Relaxed structures from a DFT study of As on N's site at the I2 stacking fault on (0001) in GaN (P63mc)

They can include metastable forms and reference structures, such as a clean host or a free molecule. Learned potentials proposed many of the starting structures, and made any amorphous part.

A guest at one site (AsGa120N119), relaxed in r2SCAN:
240
Lattice="9.551 -5.5143 0 0 11.0286 0 -1.5918 -0.9191 25.9299" pbc="T T T"
N 4.775 -2.756 1.939
N 7.96 -2.756 1.943
N 0 0.001 1.944
N 3.184 0 1.943
N 6.368 0.001 1.94
N 1.592 2.758 1.943
N 4.776 2.758 1.939
N 7.959 2.758 1.943
N 0 5.514 1.939
N 3.184 5.515 1.94
N 6.367 5.514 1.943
N 1.593 8.272 1.943
Ga 6.366 -3.675 2.575
Ga 1.593 -0.919 2.58
Ga 4.778 -0.92 2.578
Ga 7.96 -0.916 2.578
Ga 0 1.839 2.58
Ga 3.186 1.84 2.575
Ga 6.366 1.838 2.578
Ga 1.592 4.598 2.578
Ga 4.774 4.595 2.578
Ga 7.959 4.596 2.58
Ga 0 7.351 2.575
Ga 3.186 7.352 2.578
N 6.364 -3.673 4.521
N 1.595 -0.92 4.531
N 4.78 -0.921 4.526
N 7.96 -0.914 4.526
N 0.001 1.841 4.531
N 3.188 1.841 4.521
N 6.364 1.836 4.526
N 1.592 4.6 4.526
N 4.772 4.593 4.526
N 7.958 4.594 4.531
N 0.001 7.348 4.521
N 3.188 7.35 4.526
Ga 4.775 -2.756 5.17
Ga 7.952 -2.752 5.155
Ga 0 0 5.164
Ga 3.193 0.005 5.155
Ga 6.368 0 5.171
Ga 7.959 2.748 5.155
Ga 1.6 2.763 5.156
Ga 4.777 2.758 5.171
Ga 0.001 5.514 5.171
Ga 3.184 5.515 5.171
Ga 6.359 5.519 5.155
Ga 1.593 8.262 5.155
N 4.774 -2.756 7.122
N 7.944 -2.746 7.1
N 0.001 0 7.122
N 3.202 0.009 7.1
N 6.368 0 7.121
N 7.959 2.738 7.1
N 1.609 2.768 7.1
N 4.778 2.758 7.122
N 0.001 5.512 7.122
N 3.184 5.514 7.121
N 6.351 5.523 7.1
N 1.594 8.252 7.1
Ga 1.625 -0.938 7.702
Ga 0.001 1.876 7.702
Ga 7.927 4.576 7.702
Ga 6.367 -3.675 7.761
Ga 4.78 -0.919 7.764
Ga 7.958 -0.916 7.764
Ga 3.186 1.839 7.761
Ga 6.366 1.835 7.764
Ga 1.594 4.598 7.764
Ga 4.773 4.595 7.764
Ga 3.186 7.35 7.764
Ga 0.001 7.351 7.761
N 1.643 -0.948 9.637
N 0.001 1.895 9.637
N 7.91 4.566 9.637
N 6.369 -3.677 9.717
N 4.78 -0.921 9.715
N 7.959 -0.915 9.715
N 3.183 1.837 9.717
N 6.365 1.835 9.715
N 1.594 4.599 9.715
N 4.773 4.594 9.715
N 3.188 7.349 9.715
N 0.001 7.354 9.717
Ga 0.001 0 10.04
Ga 4.775 -2.757 10.359
Ga 7.957 -2.755 10.359
Ga 3.188 0.001 10.359
Ga 6.368 0 10.355
Ga 1.595 2.76 10.359
Ga 4.778 2.758 10.359
Ga 7.959 2.753 10.359
Ga 0.001 5.512 10.359
Ga 3.185 5.514 10.355
Ga 6.365 5.515 10.359
Ga 1.594 8.267 10.359
N 4.76 -2.748 12.317
N 7.908 -2.682 12.321
As 0.001 0 12.303
N 3.275 0.007 12.321
N 6.368 0 12.309
N 7.921 2.675 12.321
N 1.644 2.832 12.321
N 4.792 2.766 12.317
N 0.001 5.495 12.317
N 3.184 5.514 12.309
N 6.278 5.521 12.321
N 1.632 8.189 12.321
Ga 3.172 -1.832 12.966
Ga 6.322 -1.801 12.969
Ga 4.831 0.94 12.969
Ga 7.951 0.86 12.969
Ga 0.001 3.662 12.966
Ga 3.231 3.713 12.969
Ga 6.38 3.683 12.966
Ga 1.602 6.374 12.969
Ga 4.721 6.455 12.969
Ga 7.72 -4.457 13.067
Ga 1.833 1.057 13.067
Ga 0.001 8.913 13.067
N 3.177 -1.834 14.922
N 6.349 -1.831 14.928
N 4.791 0.931 14.929
N 7.963 0.899 14.929
N 0.001 3.668 14.922
N 3.203 3.683 14.929
N 6.375 3.68 14.922
N 1.589 6.413 14.929
N 4.761 6.445 14.928
N 7.908 -4.566 15.001
N 1.644 0.948 15.001
N 0 9.131 15.001
Ga 6.325 -3.652 15.62
Ga 1.591 -0.919 15.572
Ga 4.765 -0.906 15.572
Ga 7.953 -0.935 15.572
Ga 0 1.837 15.572
Ga 6.385 1.84 15.572
Ga 3.227 1.863 15.62
Ga 1.599 4.579 15.572
Ga 4.787 4.608 15.572
Ga 7.961 4.596 15.572
Ga 0 7.302 15.62
Ga 3.167 7.355 15.572
N 1.591 -0.918 17.526
N 4.771 -0.914 17.524
N 7.957 -0.926 17.524
N 0 1.837 17.526
N 6.375 1.839 17.524
N 1.595 4.589 17.524
N 4.78 4.601 17.524
N 7.96 4.596 17.526
N 3.177 7.353 17.524
N 6.351 -3.667 17.556
N 3.2 1.847 17.556
N 0 7.334 17.556
Ga 7.956 -4.594 18.161
Ga 3.181 -1.836 18.165
Ga 6.361 -1.83 18.175
Ga 1.595 0.921 18.161
Ga 4.786 0.92 18.175
Ga 7.956 0.91 18.175
Ga 0 3.673 18.165
Ga 3.19 3.684 18.175
Ga 6.371 3.678 18.165
Ga 1.596 6.424 18.175
Ga 4.766 6.435 18.175
Ga 0 9.187 18.161
N 7.958 -4.595 20.112
N 3.184 -1.838 20.114
N 6.366 -1.835 20.121
N 1.593 0.92 20.112
N 4.779 0.919 20.121
N 7.957 0.917 20.121
N 0 3.677 20.114
N 3.185 3.68 20.121
N 6.367 3.676 20.114
N 1.594 6.431 20.121
N 4.772 6.433 20.121
N 0 9.19 20.112
Ga 1.591 -0.918 20.749
Ga 0 1.837 20.749
Ga 7.96 4.596 20.75
Ga 6.367 -3.676 20.751
Ga 4.774 -0.919 20.757
Ga 7.96 -0.92 20.757
Ga 3.184 1.838 20.751
Ga 6.368 1.84 20.757
Ga 1.591 4.594 20.757
Ga 4.777 4.596 20.757
Ga 0 7.352 20.751
Ga 3.183 7.354 20.757
N 6.367 -3.676 22.7
N 1.591 -0.919 22.699
N 4.775 -0.919 22.704
N 7.96 -0.919 22.704
N 0 1.838 22.699
N 3.184 1.839 22.7
N 6.368 1.84 22.704
N 1.591 4.595 22.704
N 4.777 4.596 22.704
N 7.959 4.596 22.7
N 0 7.353 22.7
N 3.183 7.353 22.704
Ga 7.959 -4.595 23.337
Ga 3.182 -1.837 23.339
Ga 6.367 -1.838 23.338
Ga 1.591 0.919 23.337
Ga 4.775 0.92 23.338
Ga 7.96 0.92 23.339
Ga 0 3.675 23.339
Ga 3.184 3.676 23.338
Ga 6.369 3.677 23.34
Ga 1.591 6.434 23.338
Ga 4.776 6.434 23.339
Ga 0 9.191 23.337
N 7.959 -4.595 25.286
N 3.183 -1.837 25.286
N 6.367 -1.838 25.286
N 1.592 0.919 25.286
N 4.776 0.92 25.286
N 7.959 0.92 25.287
N 0 3.676 25.287
N 3.184 3.677 25.286
N 6.368 3.677 25.288
N 1.591 6.434 25.286
N 4.776 6.434 25.287
N 0 9.191 25.286
Ga 3.183 -3.675 25.921
Ga 6.368 -3.676 25.924
Ga -1.591 -0.918 25.925
Ga 1.592 -0.919 25.924
Ga 4.775 -0.918 25.922
Ga 0 1.838 25.924
Ga 3.184 1.839 25.921
Ga 6.367 1.839 25.924
Ga -1.592 4.595 25.921
Ga 1.592 4.596 25.922
Ga 4.776 4.596 25.924
Ga 0 7.353 25.924

A guest at one site (AsGa120N119), relaxed in r2SCAN:
240
Lattice="9.551 -5.5143 0 0 11.0286 0 -1.5918 -0.9191 25.9299" pbc="T T T"
Ga 4.777 -2.756 0.001
Ga 7.961 -2.758 0.001
Ga 0.002 0.001 0.001
Ga 3.185 0.001 0
Ga 6.367 0.001 -0.001
Ga 1.593 2.757 0
Ga 4.776 2.757 -0.001
Ga 7.959 2.757 0.001
Ga 0.002 5.514 0.001
Ga 3.185 5.513 -0.001
Ga 6.368 5.514 0.001
Ga 1.593 8.273 0.001
N 4.777 -2.756 1.949
N 7.961 -2.757 1.949
N 0.001 0 1.949
N 3.185 0 1.949
N 6.368 0 1.948
N 1.593 2.757 1.949
N 4.776 2.757 1.947
N 7.96 2.757 1.949
N 0.002 5.514 1.949
N 3.184 5.514 1.948
N 6.368 5.514 1.949
N 1.593 8.272 1.949
Ga 6.369 -3.676 2.584
Ga 1.593 -0.919 2.586
Ga 4.777 -0.919 2.586
Ga 7.96 -0.919 2.584
Ga 0.001 1.838 2.586
Ga 3.185 1.839 2.586
Ga 6.368 1.838 2.584
Ga 1.593 4.596 2.586
Ga 4.776 4.595 2.584
Ga 7.96 4.595 2.586
Ga 0.001 7.353 2.584
Ga 3.185 7.353 2.584
N 6.369 -3.676 4.532
N 1.593 -0.919 4.535
N 4.778 -0.92 4.535
N 7.96 -0.919 4.531
N 0 1.839 4.535
N 3.185 1.839 4.535
N 6.368 1.838 4.531
N 1.593 4.597 4.535
N 4.776 4.595 4.531
N 7.958 4.595 4.535
N 0.001 7.353 4.532
N 3.185 7.353 4.531
Ga 4.777 -2.76 5.169
Ga 7.958 -2.756 5.17
Ga 0 0 5.169
Ga 3.186 0 5.169
Ga 6.371 0.001 5.169
Ga 1.593 2.759 5.169
Ga 4.778 2.759 5.17
Ga 7.96 2.755 5.169
Ga -0.001 5.516 5.169
Ga 3.187 5.516 5.169
Ga 6.366 5.516 5.169
Ga 1.593 8.269 5.17
N 4.778 -2.763 7.117
N 7.956 -2.754 7.119
N -0.003 -0.002 7.118
N 3.188 -0.002 7.118
N 6.374 0.002 7.117
N 1.593 2.762 7.118
N 4.78 2.76 7.119
N 7.958 2.751 7.117
N -0.004 5.519 7.117
N 3.189 5.519 7.117
N 6.362 5.516 7.117
N 1.593 8.267 7.119
Ga 1.593 -0.923 7.747
Ga 4.788 -0.925 7.742
Ga -0.003 1.841 7.747
Ga 3.188 1.841 7.747
Ga 1.593 4.609 7.742
Ga 7.948 4.589 7.742
Ga 6.369 -3.678 7.763
Ga 7.962 -0.918 7.764
Ga 6.367 1.837 7.764
Ga 4.774 4.596 7.764
Ga -0.001 7.355 7.763
Ga 3.186 7.355 7.764
N 6.373 -3.681 9.716
N 1.592 -0.921 9.695
N 4.803 -0.934 9.684
N 7.967 -0.92 9.716
N -0.002 1.84 9.695
N 3.187 1.84 9.695
N 6.363 1.833 9.716
N 1.592 4.627 9.684
N 4.769 4.594 9.716
N 7.933 4.58 9.684
N -0.002 7.36 9.716
N 3.186 7.36 9.716
Ga -0.03 -0.017 10.286
Ga 3.215 -0.017 10.286
Ga 1.592 2.793 10.286
Ga 4.783 -2.759 10.354
Ga 7.963 -2.759 10.356
Ga 6.373 -0.005 10.354
Ga 4.772 2.756 10.356
Ga 7.952 2.756 10.354
Ga 0.003 5.522 10.354
Ga 3.182 5.522 10.354
Ga 6.363 5.51 10.354
Ga 1.592 8.276 10.356
N -0.048 -0.027 12.223
N 3.232 -0.027 12.223
N 1.592 2.813 12.223
N 4.782 -2.758 12.308
N 7.962 -2.758 12.315
N 6.372 -0.004 12.308
N 4.773 2.756 12.315
N 7.954 2.757 12.308
N 0.003 5.521 12.308
N 3.182 5.521 12.308
N 6.364 5.51 12.308
N 1.592 8.275 12.314
Ga 1.592 0.92 12.632
Ga 7.96 0.92 12.947
Ga 4.776 6.434 12.947
Ga 7.956 -4.596 12.952
Ga 3.187 -1.84 12.952
Ga 6.368 -1.838 12.96
Ga 4.78 0.918 12.952
Ga 0 3.681 12.952
Ga 3.185 3.681 12.952
Ga 6.367 3.676 12.96
Ga 1.592 6.435 12.96
Ga -0.002 9.188 12.952
N 7.869 -4.591 14.915
N 3.226 -1.918 14.915
N 6.353 -1.829 14.919
As 1.592 0.92 14.886
N 4.867 0.923 14.915
N 7.96 0.919 14.899
N 6.382 3.685 14.919
N -0.048 3.753 14.915
N 3.232 3.753 14.915
N 1.592 6.417 14.919
N 4.776 6.434 14.899
N -0.042 9.111 14.915
Ga 6.313 -3.659 15.565
Ga 4.764 -0.912 15.571
Ga 7.918 -0.879 15.565
Ga 6.423 1.855 15.565
Ga 1.592 4.582 15.571
Ga 4.818 4.635 15.565
Ga 7.971 4.602 15.571
Ga -0.013 7.297 15.565
Ga 3.197 7.297 15.565
Ga 1.592 -1.196 15.655
Ga -0.24 1.977 15.655
Ga 3.425 1.977 15.655
N 6.356 -3.672 17.523
N 4.771 -0.916 17.527
N 7.95 -0.911 17.523
N 6.379 1.843 17.523
N 1.592 4.59 17.527
N 4.786 4.603 17.523
N 7.965 4.598 17.527
N -0.001 7.34 17.523
N 3.186 7.34 17.523
N 1.592 -0.975 17.586
N -0.048 1.867 17.586
N 3.233 1.867 17.586
Ga 1.592 0.919 18.115
Ga 7.934 -4.6 18.193
Ga 3.201 -1.857 18.193
Ga 6.365 -1.836 18.166
Ga 4.801 0.914 18.193
Ga 7.96 0.919 18.175
Ga -0.008 3.701 18.193
Ga 3.192 3.701 18.193
Ga 6.371 3.678 18.166
Ga 1.592 6.431 18.166
Ga 4.776 6.434 18.175
Ga -0.017 9.172 18.193
N 7.95 -4.6 20.135
N 3.194 -1.844 20.135
N 6.37 -1.839 20.118
N 1.592 0.919 20.088
N 4.786 0.914 20.135
N 7.96 0.919 20.123
N 0 3.687 20.135
N 3.185 3.687 20.135
N 6.366 3.675 20.118
N 1.593 6.436 20.118
N 4.776 6.434 20.123
N -0.009 9.185 20.135
Ga 1.592 -0.915 20.745
Ga 0.004 1.836 20.745
Ga 3.181 1.836 20.745
Ga 6.365 -3.674 20.766
Ga 4.782 -0.922 20.769
Ga 7.956 -0.917 20.766
Ga 6.372 1.841 20.766
Ga 1.593 4.602 20.769
Ga 4.78 4.597 20.766
Ga 7.954 4.592 20.769
Ga 0.001 7.348 20.766
Ga 3.184 7.348 20.766
N 6.367 -3.674 22.712
N 1.593 -0.918 22.699
N 4.778 -0.92 22.714
N 7.958 -0.918 22.712
N 0.002 1.837 22.699
N 3.183 1.837 22.699
N 6.37 1.84 22.712
N 1.593 4.597 22.714
N 4.779 4.596 22.712
N 7.959 4.595 22.714
N 0.001 7.35 22.712
N 3.184 7.35 22.712
Ga 7.962 -4.594 23.343
Ga 3.182 -1.837 23.343
Ga 1.593 0.919 23.34
Ga 4.775 0.921 23.343
Ga 7.96 0.919 23.35
Ga 0 3.674 23.343
Ga 3.185 3.674 23.343
Ga 4.776 6.433 23.35
Ga 0.003 9.191 23.343
Ga 6.368 -1.838 23.351
Ga 6.369 3.677 23.352
Ga 1.593 6.433 23.351
N 7.961 -4.595 25.292
N 3.184 -1.838 25.292
N 6.368 -1.838 25.298
N 1.593 0.919 25.29
N 4.776 0.92 25.292
N 7.96 0.919 25.297
N 0.001 3.675 25.292
N 3.185 3.675 25.292
N 6.369 3.676 25.298
N 1.593 6.434 25.298
N 4.777 6.433 25.297
N 0.002 9.191 25.292

A guest at one site (AsGa120N119), relaxed in r2SCAN:
240
Lattice="9.551 -5.5143 0 0 11.0286 0 -1.5918 -0.9191 25.9299" pbc="T T T"
N 4.776 -2.763 1.933
N 7.955 -2.755 1.933
N -0.003 -0.003 1.928
N 3.184 -0.004 1.937
N 6.372 -0.003 1.928
N 1.589 2.758 1.937
N 4.779 2.758 1.937
N 7.964 2.759 1.933
N -0.004 5.516 1.933
N 3.184 5.518 1.928
N 6.373 5.516 1.933
N 1.593 8.265 1.933
Ga 6.368 -3.677 2.578
Ga 1.584 -0.925 2.562
Ga 4.784 -0.925 2.562
Ga 7.959 -0.92 2.579
Ga -0.009 1.833 2.562
Ga 3.184 1.837 2.567
Ga 6.377 1.833 2.562
Ga 1.592 4.605 2.562
Ga 4.777 4.604 2.562
Ga 7.96 4.595 2.579
Ga 0 7.352 2.578
Ga 3.184 7.351 2.579
N 6.368 -3.677 4.528
N 1.576 -0.931 4.507
N 4.792 -0.932 4.507
N 7.959 -0.919 4.53
N -0.018 1.829 4.507
N 3.184 1.837 4.522
N 6.386 1.829 4.507
N 1.59 4.614 4.507
N 4.778 4.614 4.507
N 7.961 4.595 4.531
N 0.001 7.352 4.528
N 3.184 7.35 4.53
Ga 3.184 -0.037 5.104
Ga 1.561 2.774 5.104
Ga 4.807 2.774 5.104
Ga 4.777 -2.762 5.17
Ga 7.955 -2.756 5.17
Ga 0.003 0.001 5.172
Ga 6.366 0.001 5.172
Ga 7.964 2.758 5.17
Ga -0.003 5.517 5.17
Ga 3.184 5.511 5.172
Ga 6.372 5.517 5.17
Ga 1.592 8.266 5.17
N 3.184 -0.055 7.035
N 1.546 2.784 7.035
N 4.823 2.784 7.035
N 4.774 -2.767 7.122
N 7.953 -2.751 7.122
N 0.014 0.007 7.131
N 6.355 0.007 7.131
N 7.967 2.763 7.122
N -0.008 5.516 7.122
N 3.184 5.499 7.131
N 6.377 5.516 7.122
N 1.595 8.262 7.122
Ga 3.184 1.837 7.452
Ga 6.368 -3.677 7.763
Ga 1.604 -0.927 7.766
Ga 4.765 -0.927 7.766
Ga 7.951 -0.914 7.767
Ga 0 1.851 7.766
Ga 6.369 1.851 7.766
Ga 1.58 4.589 7.766
Ga 4.789 4.589 7.766
Ga 7.969 4.6 7.767
Ga 3.184 7.341 7.767
Ga 0.001 7.352 7.763
N 6.368 -3.677 9.716
N 1.562 -1.005 9.727
N 4.807 -1.005 9.727
N 7.938 -0.907 9.723
As 3.185 1.837 9.718
N -0.088 1.853 9.727
N 6.457 1.853 9.727
N 7.982 4.607 9.724
N 1.535 4.664 9.727
N 4.834 4.664 9.727
N 3.184 7.327 9.723
N 0.001 7.352 9.716
Ga 4.783 -2.819 10.373
Ga 7.904 -2.733 10.373
Ga 0.021 0.011 10.363
Ga 6.348 0.011 10.363
Ga 8.016 2.782 10.373
Ga -0.049 5.55 10.373
Ga 3.185 5.491 10.363
Ga 6.418 5.55 10.373
Ga 1.586 8.21 10.373
Ga 3.184 -0.277 10.484
Ga 1.353 2.895 10.484
Ga 5.016 2.895 10.484
N 4.772 -2.778 12.333
N 7.944 -2.744 12.333
N 0.011 0.005 12.322
N 6.358 0.005 12.322
N 7.976 2.77 12.333
N -0.019 5.521 12.333
N 3.184 5.502 12.322
N 6.388 5.521 12.333
N 1.596 8.25 12.333
N 3.184 -0.061 12.414
N 1.541 2.787 12.414
N 4.828 2.787 12.414
Ga 7.973 -4.583 12.972
Ga 3.184 -1.891 13.027
Ga 6.35 -1.834 12.972
Ga 1.593 0.919 12.982
Ga 4.776 0.919 12.982
Ga 7.947 0.931 12.972
Ga -0.045 3.702 13.026
Ga 3.184 3.675 12.982
Ga 6.413 3.702 13.027
Ga 1.588 6.415 12.972
Ga 4.781 6.415 12.972
Ga 0.018 9.195 12.972
N 7.966 -4.591 14.926
N 6.36 -1.836 14.926
N 1.592 0.918 14.937
N 4.776 0.918 14.937
N 7.954 0.923 14.926
N 3.184 3.676 14.937
N 1.591 6.425 14.926
N 4.777 6.425 14.926
N 0.008 9.193 14.926
N 3.184 -1.86 14.963
N -0.018 3.686 14.963
N 6.386 3.686 14.963
Ga 6.368 -3.677 15.566
Ga 1.595 -0.92 15.578
Ga 4.773 -0.92 15.578
Ga 7.943 -0.91 15.584
Ga 0.002 1.84 15.578
Ga 3.184 1.837 15.575
Ga 6.367 1.84 15.578
Ga 1.59 4.592 15.578
Ga 4.778 4.592 15.578
Ga 7.976 4.604 15.584
Ga 3.184 7.333 15.584
Ga 0 7.352 15.566
N 6.368 -3.677 17.517
N 1.593 -0.92 17.526
N 4.775 -0.92 17.526
N 7.953 -0.916 17.529
N 0.001 1.838 17.526
N 3.184 1.837 17.524
N 6.367 1.838 17.526
N 1.592 4.594 17.526
N 4.776 4.594 17.526
N 7.966 4.598 17.529
N 3.184 7.345 17.529
N 0 7.352 17.517
Ga 7.96 -4.593 18.163
Ga 3.184 -1.842 18.159
Ga 6.365 -1.84 18.163
Ga 1.592 0.919 18.162
Ga 4.775 0.918 18.162
Ga 7.959 0.921 18.162
Ga -0.002 3.677 18.159
Ga 3.184 3.675 18.162
Ga 6.37 3.677 18.159
Ga 1.59 6.431 18.163
Ga 4.778 6.431 18.162
Ga 0.003 9.189 18.163
N 7.959 -4.595 20.11
N 3.184 -1.84 20.108
N 6.367 -1.84 20.11
N 1.592 0.918 20.11
N 4.775 0.918 20.11
N 7.96 0.919 20.11
N -0.001 3.676 20.108
N 3.184 3.675 20.11
N 6.369 3.676 20.108
N 1.591 6.432 20.11
N 4.777 6.432 20.11
N 0.001 9.189 20.11
Ga 6.368 -3.677 20.747
Ga 1.593 -0.92 20.746
Ga 4.775 -0.92 20.746
Ga 7.959 -0.92 20.745
Ga 0 1.838 20.746
Ga 3.184 1.837 20.747
Ga 6.367 1.838 20.745
Ga 1.591 4.594 20.746
Ga 4.776 4.594 20.745
Ga 7.96 4.595 20.745
Ga 0 7.352 20.747
Ga 3.184 7.351 20.745
N 6.368 -3.677 22.694
N 1.592 -0.92 22.695
N 4.775 -0.92 22.694
N 7.96 -0.92 22.693
N 0 1.837 22.695
N 3.184 1.837 22.695
N 6.367 1.837 22.693
N 1.592 4.594 22.694
N 4.776 4.594 22.693
N 7.96 4.595 22.694
N 0 7.352 22.694
N 3.184 7.352 22.693
Ga 7.959 -4.596 23.331
Ga 3.184 -1.84 23.331
Ga 6.368 -1.839 23.329
Ga 1.592 0.918 23.332
Ga 4.776 0.919 23.331
Ga 7.959 0.918 23.33
Ga 0 3.676 23.331
Ga 3.184 3.675 23.331
Ga 6.367 3.675 23.329
Ga 1.592 6.433 23.329
Ga 4.776 6.432 23.33
Ga 0.001 9.19 23.331
N 7.959 -4.595 25.28
N 3.184 -1.84 25.28
N 6.368 -1.839 25.276
N 1.592 0.918 25.282
N 4.777 0.919 25.279
N 7.959 0.918 25.277
N -0.001 3.676 25.28
N 3.185 3.676 25.279
N 6.367 3.675 25.276
N 1.592 6.433 25.276
N 4.776 6.433 25.277
N 0 9.189 25.28
Ga 6.366 -3.675 25.915
Ga 1.592 -0.921 25.917
Ga 4.778 -0.921 25.912
Ga 7.957 -0.919 25.916
Ga -0.001 1.838 25.917
Ga 3.185 1.838 25.917
Ga 6.37 1.839 25.915
Ga 1.592 4.596 25.912
Ga 4.778 4.596 25.915
Ga 7.958 4.593 25.912
Ga 0.001 7.349 25.915
Ga 3.184 7.349 25.916
